Relaxed structures from a DFT study of Cl substituting for Ni at the Σ5 (310)[001] symmetric tilt grain boundary in fluorite NiSi2

They can include metastable forms and reference structures, such as a clean host or a free molecule. Learned potentials proposed many of the starting structures, and made any amorphous part.

A slab (1 Cl, 55 Ni and 112 Si atoms), relaxed in r2SCAN with the first 26 atoms held:
168
Lattice="5.3861 8.5162 0 -5.3861 8.5162 0 0 0 37.64" pbc="T T F"
Ni -0.23 6.217 18.13
Ni -0.23 14.733 18.13
Si -4.056 10.479 18.212
Si 1.33 10.479 18.212
Si -1.439 10.577 18.234
Si 3.947 10.577 18.234
Si -1.525 4.531 19.101
Si -1.525 13.046 19.101
Si 1.354 4.805 19.171
Ni -2.628 8.946 19.198
Ni 2.758 8.946 19.198
Si 1.354 13.321 19.171
Ni -4.043 7.02 19.839
Si -1.496 6.996 19.829
Ni 1.343 7.019 19.839
Si 3.89 6.996 19.829
Si 0.082 2.97 19.974
Si 0.082 11.487 19.974
Ni -2.606 5.163 21.07
Ni 2.78 5.162 21.07
Si -3.947 8.991 21.174
Si 1.439 8.991 21.174
Si -1.452 9.127 21.224
Si 3.934 9.127 21.224
Ni 0.034 2.175 22.011
Ni 0.034 10.691 22.011
Si 2.552 4.212 6.508
Si 2.554 12.728 6.507
Si 1.258 2.434 7.277
Si 1.257 10.951 7.277
Si -0.975 3.224 7.651
Si -0.976 11.74 7.651
Si 0.849 4.918 8.061
Si 0.848 13.433 8.059
Ni -0.116 0.998 8.221
Ni -0.116 9.515 8.221
Si -4.034 7.882 8.911
Si -1.6 7.874 8.908
Si 1.352 7.882 8.911
Si 3.786 7.875 8.908
Ni -2.835 12.042 9.004
Ni 2.552 12.042 9.003
Ni -0.076 6.223 9.739
Ni -0.076 14.739 9.738
Si -4.158 10.377 9.834
Si -1.479 10.369 9.805
Si 1.228 10.377 9.834
Si 3.907 10.369 9.805
Si -1.468 4.528 10.548
Si -1.468 13.044 10.548
Si 1.224 4.486 10.595
Si 1.224 13.002 10.594
Ni -2.825 8.772 10.792
Ni 2.562 8.772 10.792
Si -1.45 7.046 11.4
Si 3.937 7.046 11.4
Si -4.189 7.054 11.441
Si 1.198 7.054 11.441
Ni -0.123 2.79 11.505
Ni -0.123 11.306 11.505
Ni -2.821 5.382 12.317
Ni 2.566 5.382 12.317
Si -4.181 9.62 12.387
Si -1.468 9.636 12.374
Si 1.204 9.62 12.386
Si 3.918 9.636 12.374
Si -1.485 3.674 13.129
Si 1.234 3.672 13.149
Si -1.484 12.191 13.129
Si 1.233 12.188 13.149
Ni -0.152 7.906 13.173
Ni -0.152 16.422 13.173
Si -1.509 6.244 14.02
Si 1.221 6.244 14.004
Si 3.877 6.245 14.02
Si 1.221 14.76 14.004
Ni -2.816 10.509 14.057
Ni 2.57 10.509 14.057
Ni -0.133 4.535 14.799
Ni -0.133 13.052 14.8
Si -4.182 8.797 14.866
Si -1.474 8.794 14.881
Si 1.204 8.797 14.866
Si 3.912 8.795 14.881
Si -1.455 2.859 15.701
Si 1.208 2.865 15.707
Ni -2.866 7.134 15.729
Ni 2.52 7.134 15.728
Si -1.455 11.375 15.702
Si 1.208 11.381 15.707
Ni -0.098 1.149 16.543
Si -1.499 5.409 16.483
Si 1.181 5.406 16.518
Ni -0.098 9.664 16.544
Si -1.5 13.926 16.483
Si 1.181 13.922 16.519
Ni -2.831 12.259 17.336
Ni 2.556 12.258 17.336
Si -1.475 7.993 17.392
Si 3.911 7.994 17.392
Si -4.137 7.939 17.601
Si 1.249 7.939 17.601
Si -3.992 6.664 22.084
Si 1.385 6.66 22.081
Si -1.304 6.677 22.176
Si 4.076 6.68 22.177
Si -1.336 3.992 22.708
Si 1.432 3.997 22.71
Si -1.329 12.506 22.706
Si 1.429 12.509 22.709
Ni -2.629 8.312 23.085
Ni 2.731 8.313 23.076
Ni 0.05 5.704 23.692
Si -3.995 10.026 23.743
Ni 0.054 14.224 23.689
Si -1.278 10.031 23.785
Si 1.371 10.023 23.753
Si 4.093 10.025 23.769
Si -4.007 7.398 24.645
Si 1.362 7.412 24.643
Ni -2.644 11.725 24.565
Ni 2.728 11.714 24.558
Si -1.262 7.421 24.685
Si 4.121 7.423 24.655
Ni 0.062 0.624 25.442
Si -1.294 4.853 25.38
Si 1.397 4.872 25.378
Si -1.28 13.376 25.384
Si 1.385 13.368 25.384
Ni 0.065 9.162 25.497
Si -1.294 2.332 26.265
Si 1.402 2.327 26.279
Ni -2.639 6.51 26.299
Ni 2.745 6.546 26.275
Si -1.348 10.83 26.312
Si 1.46 10.828 26.326
Ni 0.056 4.013 27.038
Si 4.092 8.248 27.119
Si -3.965 8.251 27.103
Si -1.363 8.292 27.125
Si 1.48 8.308 27.139
Ni 0.05 12.495 27.068
Si 1.378 5.679 27.941
Si -1.285 5.654 27.998
Ni -2.718 9.964 27.985
Ni 2.86 9.985 28.038
Si 1.45 14.128 28.003
Si -1.319 14.154 27.957
Ni 0.055 7.428 28.608
Ni 0.078 15.818 28.604
Si 1.398 11.682 28.827
Si 1.295 3.139 28.943
Si -1.329 11.68 28.877
Si -1.155 3.09 28.995
Ni 2.682 4.861 29.601
Ni -2.586 4.827 29.684
Si -4.129 9.049 29.739
Si -1.286 9.038 29.702
Si 1.374 8.996 29.731
Si 4.221 8.966 29.728
Ni 0.063 10.699 30.291
Si -1.151 6.565 30.439
Si -1.142 14.932 30.437
Si 1.22 6.467 30.463
Si 1.242 14.962 30.485
Ni 2.779 7.948 31.078
Ni -2.698 8.017 31.078
Cl -1.648 3.403 31.321

A slab (1 Cl, 55 Ni and 112 Si atoms), relaxed in r2SCAN with the first 26 atoms held:
168
Lattice="5.3861 8.5162 0 -5.3861 8.5162 0 0 0 37.64" pbc="T T F"
Ni -0.23 6.217 18.13
Ni -0.23 14.733 18.13
Si -4.056 10.479 18.212
Si 1.33 10.479 18.212
Si -1.439 10.577 18.234
Si 3.947 10.577 18.234
Si -1.525 4.531 19.101
Si -1.525 13.046 19.101
Si 1.354 4.805 19.171
Ni -2.628 8.946 19.198
Ni 2.758 8.946 19.198
Si 1.354 13.321 19.171
Ni -4.043 7.02 19.839
Si -1.496 6.996 19.829
Ni 1.343 7.019 19.839
Si 3.89 6.996 19.829
Si 0.082 2.97 19.974
Si 0.082 11.487 19.974
Ni -2.606 5.163 21.07
Ni 2.78 5.162 21.07
Si -3.947 8.991 21.174
Si 1.439 8.991 21.174
Si -1.452 9.127 21.224
Si 3.934 9.127 21.224
Ni 0.034 2.175 22.011
Ni 0.034 10.691 22.011
Si 2.44 12.622 6.55
Si 2.51 4.607 6.588
Cl 4.085 8.25 6.59
Si 1.444 2.663 7.445
Si 0.659 11.399 7.525
Si -0.95 3.304 7.634
Ni -0.047 1.08 8.143
Si 0.745 4.982 8.1
Si -0.994 13.119 8.075
Si 1.348 14 8.145
Ni -0.155 9.46 8.329
Si 3.779 7.863 8.814
Si -4.054 7.866 8.896
Si 1.35 7.88 8.941
Si -1.561 7.824 8.972
Ni 2.529 12.149 9.028
Ni -0.248 14.717 9.713
Ni -0.053 6.199 9.829
Si -1.584 10.387 9.751
Si 1.237 10.398 9.799
Si 3.923 10.417 9.756
Si -4.09 10.454 9.783
Si 1.288 4.433 10.527
Si -1.568 12.885 10.454
Si -1.472 4.524 10.597
Si 1.174 13.036 10.628
Ni -2.895 8.702 10.774
Ni 2.596 8.821 10.781
Si -4.264 7.023 11.448
Si -1.454 7.037 11.44
Ni -0.077 2.782 11.471
Si 1.247 7.076 11.451
Si 3.908 7.067 11.46
Ni -0.169 11.297 11.482
Ni -2.85 5.383 12.338
Ni 2.583 5.353 12.304
Si -1.492 9.601 12.332
Si -4.19 9.593 12.394
Si 1.199 9.642 12.356
Si 3.953 9.639 12.353
Si -1.473 3.674 13.103
Si 1.24 3.665 13.142
Si 1.203 12.178 13.143
Ni -0.132 7.916 13.165
Si -1.484 12.174 13.158
Ni -0.157 16.413 13.215
Si -1.505 6.246 14.013
Si 1.221 6.235 13.992
Si 3.881 6.223 14.014
Ni 2.578 10.513 14.03
Si 1.218 14.758 14.035
Ni -2.811 10.487 14.055
Ni -0.135 4.529 14.787
Ni -0.131 13.041 14.82
Si -4.179 8.788 14.878
Si -1.46 8.794 14.878
Si 1.211 8.803 14.858
Si 3.903 8.796 14.887
Si -1.458 2.857 15.695
Si 1.209 2.86 15.695
Ni -2.847 7.133 15.736
Ni 2.518 7.122 15.718
Si -1.458 11.365 15.705
Si 1.22 11.375 15.702
Ni -0.1 1.15 16.546
Si -1.492 5.402 16.48
Si 1.174 5.402 16.516
Ni -0.088 9.665 16.546
Si -1.501 13.919 16.487
Si 1.187 13.922 16.524
Ni -2.836 12.254 17.333
Ni 2.559 12.256 17.337
Si -1.469 7.997 17.394
Si 3.907 7.99 17.386
Si -4.134 7.939 17.599
Si 1.25 7.934 17.598
Si -4.004 6.656 22.082
Si 1.383 6.656 22.083
Si -1.302 6.674 22.176
Si 4.083 6.674 22.177
Si -1.336 3.991 22.709
Si 1.429 3.996 22.71
Si -1.336 12.507 22.71
Si 1.429 12.513 22.71
Ni -2.645 8.306 23.073
Ni 2.741 8.306 23.073
Ni 0.05 5.702 23.704
Si -4.003 10.02 23.745
Si 1.383 10.02 23.746
Ni 0.049 14.218 23.704
Si -1.296 10.024 23.769
Si 4.09 10.024 23.768
Si -4.013 7.398 24.64
Si 1.372 7.399 24.64
Ni -2.652 11.718 24.561
Ni 2.734 11.718 24.56
Si -1.279 7.412 24.668
Si 4.108 7.412 24.668
Ni 0.055 0.621 25.442
Si 1.382 4.848 25.398
Si -1.29 4.85 25.392
Ni 0.054 9.137 25.443
Si -1.29 13.367 25.393
Si 1.382 13.364 25.398
Si -1.314 2.312 26.279
Si 1.407 2.313 26.28
Ni -2.65 6.514 26.29
Ni 2.736 6.515 26.289
Si -1.314 10.828 26.28
Si 1.407 10.829 26.28
Ni 0.044 3.987 27.087
Si -3.963 8.263 27.103
Si -1.329 8.263 27.104
Si 1.423 8.263 27.103
Si 4.057 8.263 27.103
Ni 0.044 12.503 27.087
Ni -2.643 9.939 27.924
Ni 2.743 9.939 27.924
Si -1.293 5.667 27.983
Si 1.383 5.667 27.982
Si -1.294 14.183 27.982
Si 1.382 14.183 27.983
Ni 0.045 7.408 28.638
Ni 0.044 15.924 28.638
Si -1.333 3.153 28.885
Si 1.425 3.15 28.878
Si -1.334 11.669 28.885
Si 1.425 11.667 28.878
Ni -2.65 4.888 29.619
Ni 2.737 4.887 29.618
Si -3.997 9.03 29.715
Si -1.297 9.032 29.721
Si 1.389 9.031 29.714
Si 4.09 9.033 29.721
Ni 0.048 2.179 30.317
Ni 0.048 10.695 30.317
Si -1.156 6.485 30.468
Si 1.248 6.483 30.469
Si -1.158 15.002 30.468
Si 1.245 14.999 30.469
Ni -2.649 7.993 31.14
Ni 2.737 7.996 31.14

A slab (56 Ni and 112 Si atoms), relaxed in r2SCAN with the first 26 atoms held:
168
Lattice="5.3861 8.5162 0 -5.3861 8.5162 0 0 0 37.64" pbc="T T F"
Ni -0.23 6.217 18.13
Ni -0.23 14.733 18.13
Si -4.056 10.479 18.212
Si 1.33 10.479 18.212
Si -1.439 10.577 18.234
Si 3.947 10.577 18.234
Si -1.525 4.531 19.101
Si -1.525 13.046 19.101
Si 1.354 4.805 19.171
Ni -2.628 8.946 19.198
Ni 2.758 8.946 19.198
Si 1.354 13.321 19.171
Ni -4.043 7.02 19.839
Si -1.496 6.996 19.829
Ni 1.343 7.019 19.839
Si 3.89 6.996 19.829
Si 0.082 2.97 19.974
Si 0.082 11.487 19.974
Ni -2.606 5.163 21.07
Ni 2.78 5.162 21.07
Si -3.947 8.991 21.174
Si 1.439 8.991 21.174
Si -1.452 9.127 21.224
Si 3.934 9.127 21.224
Ni 0.034 2.175 22.011
Ni 0.034 10.691 22.011
Si 2.465 12.684 6.525
Si 2.524 4.542 6.586
Si 1.424 2.61 7.428
Si 0.738 11.369 7.435
Si -0.989 3.206 7.572
Si 0.716 4.95 8.029
Si -0.947 13.09 8.035
Si 1.351 14.037 8.11
Ni -0.075 1.103 8.206
Ni -0.082 9.475 8.318
Ni 2.529 9.669 8.289
Si -4.053 7.871 8.806
Si -1.516 7.846 8.94
Si 1.342 7.81 8.913
Si 3.882 7.873 8.872
Ni 2.533 12.169 9.005
Si -1.55 10.388 9.738
Ni -0.026 6.167 9.786
Si -4.061 10.484 9.81
Ni -0.231 14.657 9.754
Si 1.159 10.49 9.892
Si 3.979 10.488 9.854
Si -1.571 12.883 10.444
Si 1.311 4.42 10.51
Si -1.461 4.517 10.588
Si 1.179 13.018 10.629
Ni -2.886 8.692 10.727
Ni 2.577 8.828 10.768
Si -4.251 7.022 11.438
Si -1.444 7.029 11.409
Si 3.907 7.08 11.429
Ni -0.058 2.808 11.521
Si 1.231 7.079 11.453
Ni -0.206 11.31 11.522
Ni -2.838 5.373 12.322
Ni 2.578 5.375 12.294
Si -1.512 9.594 12.334
Si -4.173 9.589 12.381
Si 1.184 9.633 12.36
Si 3.944 9.646 12.357
Si -1.472 3.678 13.128
Si 1.199 12.186 13.149
Si 1.252 3.686 13.166
Ni -0.153 7.911 13.162
Si -1.5 12.195 13.173
Ni -0.159 16.42 13.19
Si -1.511 6.242 14.015
Si 1.214 6.241 13.989
Si 3.883 6.23 14.009
Ni 2.569 10.511 14.026
Si 1.217 14.761 14.017
Ni -2.818 10.491 14.055
Ni -0.134 4.537 14.803
Ni -0.13 13.05 14.824
Si -4.187 8.791 14.871
Si -1.467 8.795 14.877
Si 1.203 8.797 14.857
Si 3.903 8.796 14.881
Si -1.46 2.856 15.694
Si 1.205 2.859 15.701
Ni -2.858 7.134 15.728
Ni 2.517 7.122 15.711
Si -1.455 11.366 15.705
Si 1.217 11.377 15.703
Ni -0.105 1.149 16.544
Si -1.498 5.408 16.484
Si 1.178 5.405 16.521
Ni -0.089 9.663 16.545
Si -1.502 13.922 16.488
Si 1.185 13.923 16.526
Ni -2.834 12.253 17.332
Ni 2.559 12.256 17.335
Si -1.473 7.994 17.39
Si 3.906 7.989 17.385
Si -4.137 7.939 17.599
Si 1.25 7.934 17.598
Si -4.003 6.657 22.082
Si 1.383 6.657 22.083
Si -1.302 6.675 22.176
Si 4.083 6.675 22.177
Si -1.335 3.992 22.71
Si 1.429 3.997 22.71
Si -1.335 12.508 22.71
Si 1.429 12.513 22.71
Ni -2.645 8.307 23.073
Ni 2.741 8.307 23.074
Ni 0.05 5.702 23.704
Si -4.003 10.021 23.745
Si 1.383 10.021 23.745
Ni 0.05 14.219 23.704
Si -1.296 10.025 23.768
Si 4.09 10.025 23.768
Si -4.013 7.4 24.64
Si 1.372 7.4 24.64
Ni -2.651 11.72 24.561
Ni 2.735 11.72 24.56
Si -1.278 7.413 24.668
Si 4.108 7.413 24.668
Ni 0.055 0.623 25.442
Si 1.382 4.85 25.398
Si -1.29 4.852 25.392
Ni 0.054 9.139 25.442
Si -1.29 13.368 25.392
Si 1.382 13.366 25.398
Si -1.313 2.314 26.279
Si 1.408 2.314 26.28
Ni -2.649 6.516 26.29
Ni 2.737 6.516 26.289
Si -1.313 10.83 26.28
Si 1.408 10.831 26.279
Ni 0.044 3.988 27.086
Si -3.963 8.264 27.103
Si -1.329 8.265 27.103
Si 1.424 8.265 27.102
Si 4.057 8.265 27.103
Ni 0.044 12.504 27.087
Ni -2.643 9.94 27.924
Ni 2.743 9.941 27.924
Si -1.293 5.669 27.982
Si 1.383 5.668 27.982
Si -1.293 14.185 27.982
Si 1.383 14.185 27.982
Ni 0.045 7.409 28.637
Ni 0.044 15.925 28.638
Si -1.333 3.155 28.884
Si 1.426 3.152 28.878
Si -1.333 11.671 28.884
Si 1.426 11.668 28.878
Ni -2.649 4.889 29.619
Ni 2.737 4.889 29.618
Si -3.997 9.032 29.714
Si -1.296 9.033 29.72
Si 1.39 9.032 29.714
Si 4.09 9.034 29.72
Ni 0.049 2.18 30.316
Ni 0.049 10.697 30.316
Si -1.156 6.487 30.467
Si 1.247 6.485 30.468
Si -1.157 15.003 30.467
Si 1.246 15.001 30.469
Ni -2.648 7.995 31.139
Ni 2.738 7.996 31.139

A slab (1 Cl, 55 Ni and 112 Si atoms), relaxed in r2SCAN with the first 26 atoms held:
168
Lattice="5.3861 8.5162 0 -5.3861 8.5162 0 0 0 37.64" pbc="T T F"
Ni -0.23 6.217 18.13
Ni -0.23 14.733 18.13
Si -4.056 10.479 18.212
Si 1.33 10.479 18.212
Si -1.439 10.577 18.234
Si 3.947 10.577 18.234
Si -1.525 4.531 19.101
Si -1.525 13.046 19.101
Si 1.354 4.805 19.171
Ni -2.628 8.946 19.198
Ni 2.758 8.946 19.198
Si 1.354 13.321 19.171
Ni -4.043 7.02 19.839
Si -1.496 6.996 19.829
Ni 1.343 7.019 19.839
Si 3.89 6.996 19.829
Si 0.082 2.97 19.974
Si 0.082 11.487 19.974
Ni -2.606 5.163 21.07
Ni 2.78 5.162 21.07
Si -3.947 8.991 21.174
Si 1.439 8.991 21.174
Si -1.452 9.127 21.224
Si 3.934 9.127 21.224
Ni 0.034 2.175 22.011
Ni 0.034 10.691 22.011
Si 2.555 4.211 6.508
Si 2.554 12.726 6.508
Si 1.26 2.433 7.277
Si 1.26 10.947 7.276
Si -0.974 3.221 7.651
Si -0.973 11.737 7.65
Si 0.85 4.915 8.06
Si 0.85 13.431 8.06
Ni -0.114 0.996 8.221
Ni -0.114 9.512 8.221
Si -4.032 7.88 8.911
Si -1.598 7.872 8.908
Si 1.354 7.879 8.911
Si 3.788 7.873 8.908
Ni -2.832 12.039 9.004
Ni 2.553 12.039 9.003
Ni -0.075 6.22 9.739
Ni -0.074 14.737 9.738
Si -4.156 10.376 9.834
Si -1.477 10.367 9.805
Si 1.23 10.375 9.834
Si 3.909 10.367 9.805
Si -1.467 4.526 10.548
Si -1.466 13.042 10.548
Si 1.225 4.484 10.594
Si 1.225 13 10.594
Ni -2.823 8.77 10.792
Ni 2.563 8.77 10.791
Si -1.448 7.044 11.4
Si 3.938 7.044 11.4
Si -4.187 7.052 11.441
Si 1.199 7.052 11.441
Ni -0.121 2.788 11.505
Ni -0.121 11.304 11.505
Ni -2.819 5.38 12.317
Ni 2.567 5.38 12.316
Si -4.18 9.618 12.386
Si -1.466 9.635 12.374
Si 1.206 9.618 12.386
Si 3.919 9.634 12.374
Si -1.483 3.673 13.128
Si 1.235 3.67 13.149
Si -1.483 12.189 13.128
Si 1.235 12.186 13.149
Ni -0.15 7.905 13.173
Ni -0.151 16.421 13.173
Si -1.508 6.243 14.02
Si 1.222 6.243 14.003
Si 3.878 6.243 14.02
Si 1.222 14.759 14.003
Ni -2.815 10.508 14.057
Ni 2.571 10.507 14.058
Ni -0.132 4.534 14.8
Ni -0.132 13.051 14.799
Si -4.182 8.797 14.866
Si -1.473 8.793 14.881
Si 1.204 8.796 14.866
Si 3.913 8.793 14.881
Si -1.454 2.859 15.702
Si 1.209 2.864 15.706
Ni -2.866 7.133 15.728
Ni 2.521 7.133 15.728
Si -1.454 11.375 15.702
Si 1.209 11.38 15.707
Ni -0.098 1.148 16.544
Si -1.499 5.409 16.482
Si 1.182 5.405 16.519
Ni -0.098 9.664 16.544
Si -1.499 13.924 16.482
Si 1.181 13.921 16.519
Ni -2.83 12.257 17.335
Ni 2.556 12.258 17.336
Si -1.475 7.993 17.391
Si 3.911 7.994 17.391
Si -4.136 7.939 17.601
Si 1.25 7.938 17.601
Si -4.001 6.656 22.086
Si 1.387 6.658 22.081
Si -1.301 6.673 22.175
Si 4.078 6.674 22.179
Si -1.337 3.99 22.715
Si 1.434 3.994 22.707
Si -1.334 12.506 22.707
Si 1.429 12.509 22.716
Ni -2.641 8.314 23.074
Ni 2.738 8.31 23.074
Ni 0.06 5.699 23.697
Si -4.005 10.024 23.747
Ni 0.045 14.215 23.706
Si -1.283 10.026 23.774
Si 1.378 10.024 23.753
Si 4.087 10.028 23.773
Si -4.027 7.408 24.628
Si -1.261 7.415 24.649
Si 1.375 7.403 24.646
Ni -2.643 11.718 24.56
Ni 2.729 11.716 24.572
Si 4.111 7.421 24.669
Ni 0.047 0.636 25.449
Si -1.288 4.851 25.381
Si 1.395 4.856 25.393
Si -1.283 13.364 25.401
Si 1.37 13.356 25.408
Ni 0.063 9.152 25.471
Si -1.322 2.326 26.303
Si 1.404 2.332 26.273
Ni -2.655 6.522 26.251
Ni 2.752 6.523 26.294
Si -1.335 10.837 26.3
Si 1.432 10.829 26.328
Ni 0.055 4 27.073
Si -3.962 8.266 27.089
Si -1.368 8.273 27.059
Si 1.459 8.282 27.12
Si 4.071 8.264 27.123
Ni 0.04 12.484 27.119
Si -1.318 5.646 27.948
Si 1.4 5.664 27.974
Ni -2.702 9.982 27.978
Ni 2.782 9.958 28.003
Si -1.294 14.182 28.003
Si 1.414 14.161 27.962
Ni 0.023 7.387 28.584
Ni 0.092 15.888 28.617
Si -1.315 11.694 28.917
Si -1.212 3.129 28.972
Si 1.3 3.17 28.981
Si 1.347 11.612 28.987
Si -1.28 8.988 29.491
Ni -2.634 4.841 29.607
Ni 2.717 4.899 29.666
Si 1.373 9.02 29.708
Si 4.183 9.038 29.757
Si -4.138 9.12 29.759
Si -1.258 6.52 30.443
Si 1.136 6.456 30.447
Si -3.969 6.579 30.438
Ni -0.097 10.603 30.48
Si -1.019 14.978 30.458
Ni 2.755 7.856 31.02
Ni -2.578 8.282 31.14
Cl -1.379 9.912 32.254
